Relaxed structures from a DFT study of these cases:
- (cyclopentadienyl)tris(dimethylamido)hafnium adsorbed on a full inhibitor layer of diethyl sulfide (bound by Et2S → C4H9S* + ½ H2; 2.7 per nm²) on bare Cu(111)
- the reaction HfCp(NMe2)3 → C11H22HfN3* + H* (by C-H scission; HfCp(NMe2)3 = (cyclopentadienyl)tris(dimethylamido)hafnium) at a full inhibitor layer of diethyl sulfide (bound by Et2S → C4H9S* + ½ H2; 2.7 per nm²) on bare Cu(111)
- the reaction [C4H9S]* + HfCp(NMe2)3 → NMe2* + [C4H9S]Hf(C5H5)(NMe2)2* (HfCp(NMe2)3 = (cyclopentadienyl)tris(dimethylamido)hafnium) at a full inhibitor layer of diethyl sulfide (bound by Et2S → C4H9S* + ½ H2; 2.7 per nm²) on bare Cu(111)
- the reaction HfCp(NMe2)3 → Hf(C5H5)(NMe2)2* + NMe2* (HfCp(NMe2)3 = (cyclopentadienyl)tris(dimethylamido)hafnium) at a full inhibitor layer of diethyl sulfide (bound by Et2S → C4H9S* + ½ H2; 2.7 per nm²) on bare Cu(111)
- (cyclopentadienyl)tris(dimethylamido)hafnium adsorbed on a full inhibitor layer of diethyl sulfide (bound by Et2S → C4H9S* + ½ H2; 2.7 per nm²), less one molecule per cell, on bare Cu(111)
- the reaction HfCp(NMe2)3 → C11H22HfN3* + H* (by C-H scission; HfCp(NMe2)3 = (cyclopentadienyl)tris(dimethylamido)hafnium) at a full inhibitor layer of diethyl sulfide (bound by Et2S → C4H9S* + ½ H2; 2.7 per nm²), less one molecule per cell, on bare Cu(111)
- the reaction HfCp(NMe2)3 → Hf(C5H5)(NMe2)2* + NMe2* (HfCp(NMe2)3 = (cyclopentadienyl)tris(dimethylamido)hafnium) at a full inhibitor layer of diethyl sulfide (bound by Et2S → C4H9S* + ½ H2; 2.7 per nm²), less one molecule per cell, on bare Cu(111)
- the reaction [C4H9S]* + HfCp(NMe2)3 → NMe2* + [C4H9S]Hf(C5H5)(NMe2)2* (HfCp(NMe2)3 = (cyclopentadienyl)tris(dimethylamido)hafnium) at a full inhibitor layer of diethyl sulfide (bound by Et2S → C4H9S* + ½ H2; 2.7 per nm²), less one molecule per cell, on bare Cu(111)

They can include metastable forms and reference structures, such as a clean host or a free molecule. Learned potentials proposed many of the starting structures, and made any amorphous part.

A slab (C27Cu108H59HfN3S4), relaxed in r2SCAN+rVV10 with the first 54 atoms held:
202
Lattice="13.0813 0 0 -6.5407 11.3288 0 0 0 30" pbc="T T F"
Cu 2.907 0 6
Cu 7.267 0 6
Cu 11.628 0 6
Cu 0.727 1.259 6
Cu 5.087 1.259 6
Cu 9.448 1.259 6
Cu -1.454 2.518 6
Cu 2.907 2.518 6
Cu 7.267 2.518 6
Cu 0.727 3.776 6
Cu 5.087 3.776 6
Cu 9.448 3.776 6
Cu -1.454 5.035 6
Cu 2.907 5.035 6
Cu 7.267 5.035 6
Cu -3.634 6.294 6
Cu 0.727 6.294 6
Cu 5.087 6.294 6
Cu -1.454 7.553 6
Cu 2.907 7.553 6
Cu 7.267 7.553 6
Cu -3.634 8.811 6
Cu 0.727 8.811 6
Cu 5.087 8.811 6
Cu -5.814 10.07 6
Cu -1.453 10.07 6
Cu 2.907 10.07 6
Cu 1.454 0 8.056
Cu 5.814 0 8.056
Cu 10.174 0 8.056
Cu -0.727 1.259 8.056
Cu 3.634 1.259 8.056
Cu 7.994 1.259 8.056
Cu 1.454 2.518 8.056
Cu 5.814 2.518 8.056
Cu 10.174 2.518 8.056
Cu -0.727 3.776 8.056
Cu 3.634 3.776 8.056
Cu 7.994 3.776 8.056
Cu -2.907 5.035 8.056
Cu 1.454 5.035 8.056
Cu 5.814 5.035 8.056
Cu -0.727 6.294 8.056
Cu 3.634 6.294 8.056
Cu 7.994 6.294 8.056
Cu -2.907 7.553 8.056
Cu 1.454 7.553 8.056
Cu 5.814 7.553 8.056
Cu -5.087 8.811 8.056
Cu -0.727 8.811 8.056
Cu 3.634 8.811 8.056
Cu -2.907 10.07 8.056
Cu 1.454 10.07 8.056
Cu 5.814 10.07 8.056
Cu 0.007 0.005 10.107
Cu 2.162 1.249 10.096
Cu 6.542 1.245 10.073
Cu 10.895 1.245 10.079
Cu 0.011 2.513 10.139
Cu 4.349 2.504 10.074
Cu 8.722 2.512 10.096
Cu 2.151 3.764 10.11
Cu 6.541 3.777 10.112
Cu 10.869 3.759 10.112
Cu -0.004 5.003 10.101
Cu 4.348 5.022 10.081
Cu 8.703 4.992 10.141
Cu -2.187 6.285 10.099
Cu 2.167 6.28 10.078
Cu 6.538 6.263 10.109
Cu -0.035 7.534 10.102
Cu 8.72 7.541 10.098
Cu 4.363 7.559 10.111
Cu -2.18 8.814 10.15
Cu 2.181 8.811 10.099
Cu 6.511 8.801 10.088
Cu -4.365 10.037 10.103
Cu 4.35 10.04 10.128
Cu -0.017 10.06 10.095
Cu -2.173 11.305 10.102
Cu 2.186 11.297 10.113
Cu 7.272 0.024 12.108
Cu 11.626 0.013 12.09
Cu 9.455 1.237 12.109
Cu 5.091 1.286 12.101
Cu 2.939 2.508 12.096
Cu 7.245 2.486 12.086
Cu 11.611 2.48 12.099
Cu 5.06 3.768 12.118
Cu -1.464 4.996 12.101
Cu 2.908 5.03 12.109
Cu 0.718 6.293 12.106
Cu 5.04 6.273 12.11
Cu 9.429 6.251 12.088
Cu 2.877 7.511 12.1
Cu 7.245 7.533 12.082
Cu 0.711 8.786 12.074
Cu 7.253 10.05 12.103
Cu -3.627 11.302 12.077
Cu 0.734 1.21 12.231
Cu 7.19 5.036 12.247
Cu -1.467 7.478 12.197
Cu -3.703 8.796 12.189
Cu 5.112 8.786 12.248
Cu 2.861 10.072 12.227
Cu -1.393 10.152 12.239
Cu 9.454 3.714 12.293
Cu 0.726 3.814 12.258
S -2.369 8.42 14.081
C 8.952 3.542 14.246
C 0.766 3.587 14.25
C 4.989 9.127 14.216
C -1.295 9.833 14.239
S 1.367 1.888 14.335
H 8.299 2.672 14.383
S 7.908 5 14.431
S 3.213 9.428 14.395
H 5.46 10.09 14.438
H -0.304 9.473 14.537
H -0.275 3.572 14.585
H 5.029 3.916 14.688
H 7.759 0.213 14.839
H 2.677 4.403 14.832
H 1.374 5.576 14.823
H 5.032 7.082 14.919
H -2.807 11.254 14.854
H -0.828 6.034 14.965
H 6.589 7.915 14.968
H -5.411 10.42 15.019
H 10.249 0.335 15.056
H 5.385 0.448 15.138
H 6.172 2.636 15.082
H 10.691 2.611 15.098
H -2.331 4.369 15.129
C 1.618 4.54 15.073
C 5.513 8.04 15.138
H 12.439 0.95 15.24
C -1.82 10.908 15.169
C 10.088 3.511 15.254
C 5.712 3.551 15.463
H -3.167 6.701 15.499
C 3.141 10.861 15.536
C 0.376 1.031 15.629
C -2.341 7.407 15.623
C 6.751 4.596 15.807
C -1.006 6.72 15.796
H -0.187 7.443 15.807
C 1.709 11.285 15.785
C -5.563 11.002 15.935
H 6.295 5.546 16.092
H 1.485 4.416 16.155
H 5.352 8.261 16.202
H -1.885 10.575 16.216
H 5.117 3.283 16.343
H 9.738 3.501 16.297
H 1.129 10.492 16.264
H 8.22 0.838 16.431
H -2.584 8.091 16.44
H -4.597 11.105 16.43
H 0.373 1.681 16.506
H 2.274 7.459 16.485
H 3.65 10.557 16.455
H 7.396 4.275 16.631
H 6.853 10.429 16.586
H -0.964 6.159 16.735
H 3.621 5.175 16.791
C 2.937 7.226 17.305
H -0.208 3.678 17.415
H 2.227 2.834 17.5
C 3.66 6.022 17.458
H 0.663 8.668 17.802
H -1.03 8.383 18.211
C 3.268 8.074 18.392
C -0.065 3.916 18.481
C 2.196 3.139 18.559
C 4.424 6.117 18.644
C -0.018 8.486 18.632
H 2.87 9.062 18.573
H -0.733 4.743 18.724
N 1.308 4.261 18.787
H 3.22 3.381 18.858
H 5.073 5.354 19.049
H 1.885 2.26 19.143
H -0.391 3.035 19.056
C 4.185 7.39 19.219
H -0.031 9.384 19.271
Hf 2.005 6.089 19.373
N 0.359 7.305 19.374
H -1.625 6.817 19.941
H 4.614 7.758 20.139
C -0.642 7.021 20.394
H -0.357 6.152 20.99
H -0.771 7.872 21.08
H 2.079 3.67 21.402
N 2.31 5.75 21.367
H 2.551 7.809 21.723
C 2.352 4.488 22.07
C 2.635 6.852 22.247
H 3.352 4.276 22.482
H 3.658 6.78 22.652
H 1.651 4.48 22.919
H 1.949 6.892 23.107

A slab (C27Cu108H59HfN3S4), relaxed in r2SCAN+rVV10 with the first 54 atoms held:
202
Lattice="13.0813 0 0 -6.5407 11.3288 0 0 0 30" pbc="T T F"
Cu 2.907 0 6
Cu 7.267 0 6
Cu 11.628 0 6
Cu 0.727 1.259 6
Cu 5.087 1.259 6
Cu 9.448 1.259 6
Cu -1.454 2.518 6
Cu 2.907 2.518 6
Cu 7.267 2.518 6
Cu 0.727 3.776 6
Cu 5.087 3.776 6
Cu 9.448 3.776 6
Cu -1.454 5.035 6
Cu 2.907 5.035 6
Cu 7.267 5.035 6
Cu -3.634 6.294 6
Cu 0.727 6.294 6
Cu 5.087 6.294 6
Cu -1.454 7.553 6
Cu 2.907 7.553 6
Cu 7.267 7.553 6
Cu -3.634 8.811 6
Cu 0.727 8.811 6
Cu 5.087 8.811 6
Cu -5.814 10.07 6
Cu -1.453 10.07 6
Cu 2.907 10.07 6
Cu 1.454 0 8.056
Cu 5.814 0 8.056
Cu 10.174 0 8.056
Cu -0.727 1.259 8.056
Cu 3.634 1.259 8.056
Cu 7.994 1.259 8.056
Cu 1.454 2.518 8.056
Cu 5.814 2.518 8.056
Cu 10.174 2.518 8.056
Cu -0.727 3.776 8.056
Cu 3.634 3.776 8.056
Cu 7.994 3.776 8.056
Cu -2.907 5.035 8.056
Cu 1.454 5.035 8.056
Cu 5.814 5.035 8.056
Cu -0.727 6.294 8.056
Cu 3.634 6.294 8.056
Cu 7.994 6.294 8.056
Cu -2.907 7.553 8.056
Cu 1.454 7.553 8.056
Cu 5.814 7.553 8.056
Cu -5.087 8.811 8.056
Cu -0.727 8.811 8.056
Cu 3.634 8.811 8.056
Cu -2.907 10.07 8.056
Cu 1.454 10.07 8.056
Cu 5.814 10.07 8.056
Cu 0.006 0.004 10.105
Cu 6.542 1.246 10.067
Cu 10.897 1.245 10.075
Cu 2.161 1.25 10.094
Cu 0.012 2.513 10.136
Cu 4.349 2.505 10.069
Cu 8.724 2.516 10.092
Cu 2.152 3.766 10.107
Cu 6.539 3.78 10.104
Cu 10.873 3.761 10.105
Cu -0.002 5.004 10.098
Cu 4.348 5.025 10.076
Cu 8.705 4.998 10.133
Cu -2.185 6.288 10.099
Cu 2.168 6.282 10.076
Cu 6.538 6.268 10.103
Cu -0.032 7.535 10.101
Cu 8.719 7.547 10.098
Cu 4.364 7.562 10.11
Cu 2.18 8.813 10.099
Cu 6.507 8.802 10.092
Cu -4.365 10.036 10.103
Cu 4.348 10.04 10.132
Cu -0.014 10.061 10.089
Cu -2.173 11.305 10.096
Cu 2.188 11.299 10.107
Cu -2.179 8.812 10.157
Cu 7.274 0.033 12.099
Cu 11.623 0.011 12.09
Cu 9.455 1.245 12.1
Cu 5.092 1.289 12.092
Cu 2.938 2.512 12.093
Cu 7.245 2.493 12.076
Cu 11.614 2.48 12.092
Cu 5.058 3.77 12.108
Cu -1.458 4.999 12.095
Cu 2.908 5.031 12.109
Cu 0.727 6.289 12.107
Cu 5.04 6.275 12.105
Cu 9.432 6.261 12.08
Cu 2.878 7.512 12.097
Cu 7.241 7.539 12.083
Cu 0.71 8.787 12.074
Cu 7.248 10.046 12.101
Cu -3.627 11.308 12.067
Cu 0.73 1.202 12.228
Cu 7.188 5.038 12.225
Cu -1.451 7.472 12.207
Cu -3.699 8.803 12.204
Cu 2.855 10.075 12.228
Cu -1.382 10.154 12.223
Cu 9.464 3.729 12.272
Cu 0.727 3.813 12.254
Cu 5.097 8.785 12.274
S -2.374 8.465 14.072
C 0.726 3.554 14.239
C 9.011 3.631 14.23
C 4.911 9.126 14.242
C -1.317 9.89 14.23
S 1.393 1.884 14.317
H 8.394 2.74 14.39
S 7.913 5.05 14.395
S 3.144 9.48 14.425
H -0.322 3.48 14.54
H 5.41 10.074 14.465
H -0.336 9.543 14.569
H 5.078 3.763 14.702
H 3.695 0 14.756
H 7.747 0.331 14.809
H 2.544 4.571 14.826
H 10.247 0.403 14.981
H 6.374 2.603 14.984
H 1.084 5.53 15.013
H 4.884 7.085 14.962
H 6.462 7.875 15.045
H -5.526 10.414 14.995
H 5.338 0.529 15.08
H 10.752 2.768 15.14
H -2.286 4.531 15.076
C 1.492 4.519 15.122
C -1.868 10.991 15.111
C 10.141 3.67 15.241
C 5.386 8.031 15.183
H -0.571 1.064 15.41
C 5.838 3.447 15.424
H -3.363 6.881 15.519
C 3.125 10.964 15.503
C 0.485 1.068 15.694
C -2.699 7.723 15.73
C 8.247 0.102 15.757
C 6.777 4.583 15.767
H -0.896 6.542 15.837
C -5.531 10.993 15.925
H 6.238 5.496 16.026
H 1.447 4.246 16.185
H 5.205 8.273 16.241
H -1.968 10.69 16.165
H 5.334 3.08 16.321
H 9.781 3.711 16.279
H -3.256 8.471 16.3
H 1.121 10.671 16.279
H -4.51 11.012 16.308
H 8.25 1.01 16.365
C -1.416 7.308 16.416
H 3.638 10.689 16.429
H -0.738 8.157 16.536
H 0.618 1.71 16.571
H 7.434 4.33 16.604
H 6.919 10.464 16.645
H 3.036 6.239 16.74
H 3.382 2.183 16.976
H -0.998 3.665 17.127
H 3.89 4.736 17.085
H -1.63 6.907 17.41
C 3.491 5.641 17.542
H -0.15 5.013 17.895
H 4.332 6.231 17.942
C 3.434 2.064 18.051
C -0.709 4.099 18.096
H 1.342 7.046 18.197
H 12.099 1.444 18.263
H 1.817 0.586 18.446
H -1.64 4.372 18.619
N 2.523 5.331 18.574
H 5.071 3.454 18.664
C 2.603 1.22 18.825
C 4.319 2.729 18.937
N 0.083 3.173 18.881
C 1.887 6.562 19.022
C -0.671 1.976 19.178
H 2.631 7.287 19.388
Hf 1.983 3.589 19.506
H 11.49 2.214 19.734
H -0.091 1.283 19.791
H 1.18 6.368 19.832
C 2.967 1.367 20.183
C 4.029 2.302 20.252
H 2.511 0.867 21.025
H 4.524 2.632 21.153
N 1.58 4.258 21.393
H -0.444 3.741 21.515
H 3.553 4.958 21.608
C 0.34 4.185 22.131
C 2.628 4.865 22.185
H 0.001 5.185 22.443
H 2.346 5.88 22.508
H 0.44 3.582 23.048
H 2.853 4.285 23.094

A slab (C16Cu108H36S4), relaxed in r2SCAN+rVV10 with the first 54 atoms held:
164
Lattice="13.0813 0 0 -6.5407 11.3288 0 0 0 25" pbc="T T F"
Cu 2.907 0 6
Cu 7.267 0 6
Cu 11.628 0 6
Cu 0.727 1.259 6
Cu 5.087 1.259 6
Cu 9.448 1.259 6
Cu -1.454 2.518 6
Cu 2.907 2.518 6
Cu 7.267 2.518 6
Cu 0.727 3.776 6
Cu 5.087 3.776 6
Cu 9.448 3.776 6
Cu -1.454 5.035 6
Cu 2.907 5.035 6
Cu 7.267 5.035 6
Cu -3.634 6.294 6
Cu 0.727 6.294 6
Cu 5.087 6.294 6
Cu -1.454 7.553 6
Cu 2.907 7.553 6
Cu 7.267 7.553 6
Cu -3.634 8.811 6
Cu 0.727 8.811 6
Cu 5.087 8.811 6
Cu -5.814 10.07 6
Cu -1.453 10.07 6
Cu 2.907 10.07 6
Cu 1.454 0 8.056
Cu 5.814 0 8.056
Cu 10.174 0 8.056
Cu -0.727 1.259 8.056
Cu 3.634 1.259 8.056
Cu 7.994 1.259 8.056
Cu 1.454 2.518 8.056
Cu 5.814 2.518 8.056
Cu 10.174 2.518 8.056
Cu -0.727 3.776 8.056
Cu 3.634 3.776 8.056
Cu 7.994 3.776 8.056
Cu -2.907 5.035 8.056
Cu 1.454 5.035 8.056
Cu 5.814 5.035 8.056
Cu -0.727 6.294 8.056
Cu 3.634 6.294 8.056
Cu 7.994 6.294 8.056
Cu -2.907 7.553 8.056
Cu 1.454 7.553 8.056
Cu 5.814 7.553 8.056
Cu -5.087 8.811 8.056
Cu -0.727 8.811 8.056
Cu 3.634 8.811 8.056
Cu -2.907 10.07 8.056
Cu 1.454 10.07 8.056
Cu 5.814 10.07 8.056
Cu 0.007 0.001 10.104
Cu 6.546 1.244 10.069
Cu 10.895 1.246 10.081
Cu 2.166 1.25 10.092
Cu 0.005 2.517 10.135
Cu 4.34 2.497 10.091
Cu 8.723 2.517 10.096
Cu 2.15 3.753 10.129
Cu 6.539 3.775 10.106
Cu 10.869 3.764 10.118
Cu -0.004 5.007 10.099
Cu 4.347 5.02 10.078
Cu 8.701 4.998 10.145
Cu -2.194 6.279 10.079
Cu 2.167 6.278 10.081
Cu 6.538 6.263 10.104
Cu -4.359 7.55 10.109
Cu -0.01 7.541 10.07
Cu 4.362 7.56 10.11
Cu -2.187 8.822 10.143
Cu 2.179 8.817 10.11
Cu 6.513 8.796 10.087
Cu -4.365 10.027 10.108
Cu 4.351 10.039 10.13
Cu -0.026 10.059 10.111
Cu -2.173 11.303 10.096
Cu 2.185 11.297 10.115
Cu 7.267 0.003 12.112
Cu 11.626 0.019 12.089
Cu 9.449 1.238 12.106
Cu 5.103 1.254 12.092
Cu 7.243 2.477 12.081
Cu 11.602 2.492 12.104
Cu 5.059 3.759 12.108
Cu -1.479 5.03 12.11
Cu 2.902 5.03 12.108
Cu 0.718 6.313 12.105
Cu 5.039 6.267 12.103
Cu 9.455 6.269 12.099
Cu -1.441 7.501 12.087
Cu 2.881 7.515 12.101
Cu 7.256 7.525 12.079
Cu 0.697 8.787 12.095
Cu 7.261 10.041 12.094
Cu -3.626 11.29 12.053
Cu 0.721 1.208 12.193
Cu 2.944 2.49 12.151
Cu 7.189 5.031 12.232
Cu 5.13 8.775 12.249
Cu 2.874 10.066 12.238
Cu 9.445 3.726 12.296
Cu 0.68 3.855 12.256
Cu -3.647 8.753 12.251
Cu -1.422 10.099 12.301
S 1.567 2.048 14.144
C 5.073 9.101 14.227
C 0.699 3.607 14.262
C 8.953 3.604 14.251
C -1.636 10.029 14.292
H 8.321 2.722 14.403
S 7.87 5.037 14.419
S 3.312 9.473 14.409
S -3.15 9.032 14.474
H 5.597 10.034 14.463
H -0.318 3.396 14.599
H 7.981 0.365 14.724
H 4.939 4.127 14.669
H -1.68 7.169 14.686
H -0.827 9.39 14.661
H 4.008 0.629 14.764
H 2.42 4.811 14.801
H 5.006 7.047 14.909
H 10.465 0.365 15.026
H 5.742 0.547 14.985
H 5.994 2.75 14.972
H 0.872 5.614 15.005
H 6.6 7.803 14.995
H -2.324 4.471 15.091
C 1.386 4.655 15.122
C 5.528 7.978 15.144
C -1.722 11.308 15.107
H 10.686 2.71 15.151
H -3.327 6.794 15.19
C 10.089 3.622 15.259
C -2.524 7.528 15.289
H -4.988 11.297 15.26
C 5.602 3.669 15.411
H 0.018 0.821 15.485
C 1.106 0.928 15.537
C 3.295 10.938 15.509
C 8.42 0.11 15.696
C 6.716 4.617 15.794
H 6.33 5.575 16.146
H 1.395 4.402 16.19
H 5.364 8.205 16.207
H 1.246 10.686 16.168
H -1.873 11.113 16.179
H 8.409 1.009 16.318
H 5 3.4 16.285
H 9.734 3.668 16.299
H 3.754 10.633 16.453
H 7.356 4.205 16.579
C -2.133 7.763 16.735
H -1.362 8.531 16.819
C 1.578 1.414 16.892
H 2.656 1.58 16.897
H 1.086 2.345 17.172
H -1.734 6.841 17.164
H -2.992 8.077 17.33
H 1.347 0.668 17.656

A slab (C27Cu108H59HfN3S4), relaxed in r2SCAN+rVV10 with the first 54 atoms held:
202
Lattice="13.0813 0 0 -6.5407 11.3288 0 0 0 30" pbc="T T F"
Cu 2.907 0 6
Cu 7.267 0 6
Cu 11.628 0 6
Cu 0.727 1.259 6
Cu 5.087 1.259 6
Cu 9.448 1.259 6
Cu -1.454 2.518 6
Cu 2.907 2.518 6
Cu 7.267 2.518 6
Cu 0.727 3.776 6
Cu 5.087 3.776 6
Cu 9.448 3.776 6
Cu -1.454 5.035 6
Cu 2.907 5.035 6
Cu 7.267 5.035 6
Cu -3.634 6.294 6
Cu 0.727 6.294 6
Cu 5.087 6.294 6
Cu -1.454 7.553 6
Cu 2.907 7.553 6
Cu 7.267 7.553 6
Cu -3.634 8.811 6
Cu 0.727 8.811 6
Cu 5.087 8.811 6
Cu -5.814 10.07 6
Cu -1.453 10.07 6
Cu 2.907 10.07 6
Cu 1.454 0 8.056
Cu 5.814 0 8.056
Cu 10.174 0 8.056
Cu -0.727 1.259 8.056
Cu 3.634 1.259 8.056
Cu 7.994 1.259 8.056
Cu 1.454 2.518 8.056
Cu 5.814 2.518 8.056
Cu 10.174 2.518 8.056
Cu -0.727 3.776 8.056
Cu 3.634 3.776 8.056
Cu 7.994 3.776 8.056
Cu -2.907 5.035 8.056
Cu 1.454 5.035 8.056
Cu 5.814 5.035 8.056
Cu -0.727 6.294 8.056
Cu 3.634 6.294 8.056
Cu 7.994 6.294 8.056
Cu -2.907 7.553 8.056
Cu 1.454 7.553 8.056
Cu 5.814 7.553 8.056
Cu -5.087 8.811 8.056
Cu -0.727 8.811 8.056
Cu 3.634 8.811 8.056
Cu -2.907 10.07 8.056
Cu 1.454 10.07 8.056
Cu 5.814 10.07 8.056
Cu 0.01 0.001 10.1
Cu 2.167 1.252 10.095
Cu 6.543 1.25 10.075
Cu 10.897 1.251 10.083
Cu 0.008 2.501 10.123
Cu 4.348 2.506 10.073
Cu 8.721 2.517 10.103
Cu 2.147 3.777 10.138
Cu 6.537 3.78 10.114
Cu 10.867 3.76 10.113
Cu 0.004 5.013 10.106
Cu 4.336 5.024 10.09
Cu 8.706 4.993 10.142
Cu -2.185 6.292 10.096
Cu 2.17 6.28 10.052
Cu 6.539 6.266 10.094
Cu -0.023 7.532 10.114
Cu 8.725 7.544 10.095
Cu 4.352 7.558 10.122
Cu 2.185 8.801 10.116
Cu 6.515 8.801 10.076
Cu -4.358 10.037 10.1
Cu 4.347 10.046 10.116
Cu -0.017 10.066 10.092
Cu -2.168 11.309 10.102
Cu 2.186 11.299 10.109
Cu -2.172 8.817 10.155
Cu 7.279 0.035 12.106
Cu 11.634 0.018 12.074
Cu 9.459 1.238 12.107
Cu 5.09 1.293 12.105
Cu 2.934 2.516 12.109
Cu 7.24 2.493 12.092
Cu 11.61 2.487 12.1
Cu 5.053 3.769 12.121
Cu -1.474 5.019 12.087
Cu 0.729 6.292 12.143
Cu 5.062 6.275 12.094
Cu 9.431 6.255 12.087
Cu 2.881 7.506 12.141
Cu 7.253 7.537 12.067
Cu 0.702 8.813 12.072
Cu 7.266 10.04 12.091
Cu -3.615 11.307 12.072
Cu 0.768 1.177 12.223
Cu 0.684 3.769 12.237
Cu 2.899 5.024 12.172
Cu 7.188 5.042 12.229
Cu -1.455 7.484 12.204
Cu -3.692 8.798 12.193
Cu 5.114 8.803 12.211
Cu 2.861 10.065 12.233
Cu 9.448 3.721 12.33
Cu -1.389 10.157 12.252
H 2.172 6.266 13.111
C 0.157 3.293 14.123
S -2.385 8.448 14.085
H -0.869 2.901 14.173
C 5.082 9.28 14.16
C 8.884 3.588 14.285
C -1.352 9.882 14.274
H 5.545 10.255 14.341
S 1.209 1.871 14.414
H 8.182 2.75 14.383
S 7.905 5.092 14.415
S 3.313 9.53 14.436
H -0.362 9.551 14.601
H 4.957 4.22 14.782
H 5.285 7.234 14.819
H 6.774 8.154 14.813
H -2.901 11.297 14.806
H 7.767 0.206 14.86
H 10.257 0.499 14.88
H -0.309 5.24 14.876
H 1.296 7.324 14.912
H 5.277 0.559 15.022
C 5.705 8.216 15.043
C 0.33 4.394 15.149
H 3.231 6.278 15.098
C -1.9 11.004 15.133
H 6.017 2.869 15.161
H 1.362 4.75 15.16
H -5.334 10.392 15.212
H 10.467 2.559 15.325
H -2.393 4.302 15.254
H -2.861 6.472 15.273
H 12.389 0.775 15.356
C 9.941 3.516 15.373
C 5.638 3.821 15.542
C 3.235 11.042 15.471
C -2.602 7.468 15.638
C 0.313 0.963 15.738
C 8.342 0.09 15.786
C 6.767 4.786 15.835
C 1.113 7.46 15.98
H 6.403 5.774 16.13
H -1.616 7.429 16.102
H -4.631 8.035 16.088
H 5.591 8.409 16.121
C -5.511 11.008 16.1
H 0.058 4.072 16.167
C 3.218 6.39 16.181
H 0.208 6.913 16.248
H 0.95 8.519 16.187
H -1.944 10.757 16.205
H 8.31 1.044 16.32
H 5.062 3.612 16.45
H 9.518 3.603 16.385
H 1.307 10.665 16.405
H 3.827 10.86 16.375
H 0.237 1.638 16.595
H 7.416 4.419 16.636
C -3.66 8 16.581
H -4.544 11.214 16.558
H 4.05 6.015 16.769
N 2.221 6.966 16.792
H 6.975 10.418 16.803
H -3.422 9.005 16.932
H -3.751 7.344 17.454
H 1.999 4.078 17.815
H -0.966 9.233 17.897
H 3.346 9.15 18.025
H 5.047 8.731 18.216
H -0.413 5.062 18.426
H -0.948 7.53 18.356
C 1.732 4.555 18.747
C -0.715 8.537 18.712
C 4.116 8.909 18.771
Hf 1.947 7.078 18.928
H 0.755 10.758 18.896
C 0.458 5.088 19.067
N 0.679 8.655 19.097
H 4.257 9.799 19.399
N 3.74 7.742 19.563
H -1.388 8.757 19.554
C 0.949 9.973 19.641
C 2.59 4.79 19.84
H 3.635 4.52 19.89
H 5.724 7.199 20.027
H 1.986 10.057 19.962
C 0.53 5.653 20.364
C 4.764 7.404 20.521
H 0.308 10.183 20.509
C 1.855 5.479 20.84
H -0.276 6.139 20.891
H 4.479 6.524 21.096
H 4.935 8.229 21.227
H 2.228 5.802 21.8
